Relaxed crystal structures

PaGe2 (Cmcm), relaxed in r2SCAN:
{"group": "Cmcm", "cell": {"a": 4.017, "b": 16.091, "c": 3.958}, "sites": [["Pa", "4c", 0, 0.1074, 0.25], ["Ge", "4c", 0, 0.4459, 0.25], ["Ge", "4c", 0, 0.7501, 0.25]]}

LuGe2 (Cmmm), relaxed in r2SCAN:
{"group": "Cmmm", "cell": {"a": 3.867, "b": 15.873, "c": 3.946}, "sites": [["Lu", "4i", 0, 0.3593, 0], ["Ge", "2a", 0, 0, 0], ["Ge", "2c", 0.5, 0, 0.5], ["Ge", "4j", 0, 0.1993, 0.5]]}

LuGe2 (I41/amd), relaxed in r2SCAN:
{"group": "I4_1/amd", "origin": 2, "cell": {"a": 3.894, "c": 31.8}, "sites": [["Lu", "8e", 0, 0.25, 0.5528], ["Ge", "8e", 0, 0.25, 0.0257], ["Ge", "4a", 0, 0.75, 0.125], ["Ge", "4b", 0, 0.25, 0.375]]}
